Relaxed structures: I41/amd Sn(100) on R-3m CuAlO2(11-20)

3 cells of Sn(100) on 2 of CuAlO2(11-20), with [01-1] along [2-201]; the film is strained by +2.8% and −3.2% in the plane and +1.0% along its normal. The learned potential PET-MAD placed the film on the substrate, for up to three pairs of terminations. DFT then relaxed up to 6 Å on each side of the interface, with the rest of the substrate held and the rest of the film rigid, and the same atoms of each slab alone.

The interface (Al26Cu26O52Sn24), relaxed in r2SCAN+rVV10:
128
Lattice="-3.2728 5.6484 0 -6.5456 -5.6484 0 0 0 43.2" pbc="T T F"
O -6.728 -3.794 7.349
O -4.725 -1.868 7.344
O -5.091 1.855 7.349
O -3.089 3.781 7.344
Cu -4.908 -0.007 7.407
Cu -3.272 5.642 7.407
Al -6.545 2.819 7.596
Al -1.636 2.819 7.596
Al -5.729 -2.827 8.678
Al -4.092 2.822 8.678
O -7.311 -1.838 8.83
O -2.402 -1.838 8.83
O -7.417 1.834 8.832
O -2.507 1.834 8.832
Cu -7.366 -0.002 8.873
Cu -2.457 -0.002 8.873
O -6.56 -3.784 10.209
O -4.896 -1.866 10.208
Cu -9.817 -0.001 10.219
Cu -4.908 -0.001 10.219
O -4.924 1.864 10.209
O -3.26 3.783 10.208
Al -3.274 -2.825 10.276
Al -1.637 2.824 10.276
Al -5.729 -2.823 11.623
Al -4.092 2.825 11.623
O -7.361 -1.857 11.657
O -2.452 -1.857 11.657
Cu -7.363 -0.001 11.657
Cu -2.454 0 11.657
O -7.367 1.856 11.658
O -2.458 1.856 11.658
O -6.546 -3.786 13.066
Al -3.273 -2.824 13.066
O -4.909 -1.862 13.066
Cu -4.909 0 13.066
Cu 0 0 13.066
O -4.909 1.862 13.066
Al -1.636 2.824 13.066
O -3.273 3.786 13.066
Al -5.727 -2.824 14.484
O -7.364 -1.862 14.484
O -2.455 -1.862 14.484
Cu -7.364 0 14.484
Cu -2.455 0 14.484
O -7.364 1.862 14.484
O -2.455 1.862 14.484
Al -4.091 2.824 14.484
O -6.546 -3.786 15.901
Al -3.273 -2.824 15.901
O -4.909 -1.862 15.901
Cu -4.909 0 15.901
Cu 0 0 15.901
O -4.909 1.862 15.901
Al -1.636 2.824 15.901
O -3.273 3.786 15.901
Al -5.727 -2.824 17.318
O -7.364 -1.862 17.318
O -2.455 -1.862 17.318
Cu -7.364 0 17.318
Cu -2.455 0 17.318
O -7.364 1.862 17.318
O -2.455 1.862 17.318
Al -4.091 2.824 17.318
O -6.546 -3.786 18.735
Al -3.273 -2.824 18.735
O -4.909 -1.862 18.735
Cu -4.909 0 18.735
Cu 0 0 18.735
O -4.909 1.862 18.735
Al -1.636 2.824 18.735
O -3.273 3.786 18.735
O -2.457 -1.855 20.149
Cu -7.363 0 20.148
Cu -2.453 0 20.141
O -2.449 1.854 20.149
Al -5.727 -2.824 20.166
O -7.358 -1.859 20.154
O -7.367 1.86 20.154
Al -4.089 2.823 20.157
Al -6.543 2.825 21.549
O -6.548 -3.786 21.593
Al -8.179 -2.825 21.552
O -4.901 -1.862 21.595
Cu -9.816 -0.003 21.578
Cu -4.907 0.003 21.582
O -4.914 1.865 21.559
O -3.263 3.781 21.554
Cu -7.359 -0.002 22.945
Cu -2.453 0 22.948
O -7.321 -1.839 22.989
O -2.44 -1.846 22.987
O -7.397 1.837 22.983
O -2.464 1.844 22.988
Al -4.087 2.825 23.04
Al -5.723 -2.824 23.059
O -4.999 1.794 24.296
Al -6.497 2.773 24.289
Al -1.677 2.868 24.299
O -3.174 3.863 24.277
O -6.657 -3.733 24.447
Cu -4.86 -0.041 24.423
Cu -0.039 0.042 24.373
O -4.775 -1.923 24.461
Sn -5.725 -2.846 26.565
Sn -7.193 0.026 26.779
Sn -2.475 2.718 27.032
Sn -0.603 -0.118 27.104
Sn -3.905 0.008 27.078
Sn -5.624 2.888 27.078
Sn -7.392 0.013 29.818
Sn -2.072 2.778 29.938
Sn -5.434 -2.86 30.028
Sn -4.179 -0.028 30.026
Sn -0.85 -0.024 30.043
Sn -5.4 2.785 30.008
Sn -5.792 -2.858 32.987
Sn -7.021 -0.033 32.987
Sn -3.749 -0.033 32.987
Sn -0.476 -0.033 32.987
Sn -5.792 2.79 32.987
Sn -2.519 2.79 32.987
Sn -5.461 -2.854 35.944
Sn -7.349 -0.03 35.946
Sn -4.076 -0.03 35.946
Sn -0.803 -0.03 35.946
Sn -5.461 2.795 35.944
Sn -2.188 2.795 35.944

The strained slab of I41/amd Sn(100) alone (Sn24), relaxed in r2SCAN+rVV10:
24
Lattice="-3.2728 5.6484 0 -6.5456 -5.6484 0 0 0 22.4" pbc="T T F"
Sn -5.657 -2.85 6.688
Sn -7.131 -0.027 6.689
Sn -3.858 -0.027 6.69
Sn -0.584 -0.03 6.691
Sn -5.657 2.8 6.689
Sn -2.383 2.797 6.69
Sn -5.418 -2.869 9.666
Sn -7.372 -0.011 9.668
Sn -4.101 -0.01 9.668
Sn -0.826 -0.01 9.668
Sn -5.418 2.781 9.668
Sn -2.144 2.779 9.668
Sn -5.781 -2.854 12.684
Sn -7.01 -0.029 12.683
Sn -3.738 -0.029 12.683
Sn -0.465 -0.029 12.683
Sn -5.781 2.794 12.684
Sn -2.508 2.794 12.684
Sn -5.45 -2.85 15.641
Sn -7.338 -0.026 15.642
Sn -4.065 -0.026 15.642
Sn -0.792 -0.026 15.642
Sn -5.45 2.799 15.641
Sn -2.177 2.799 15.641
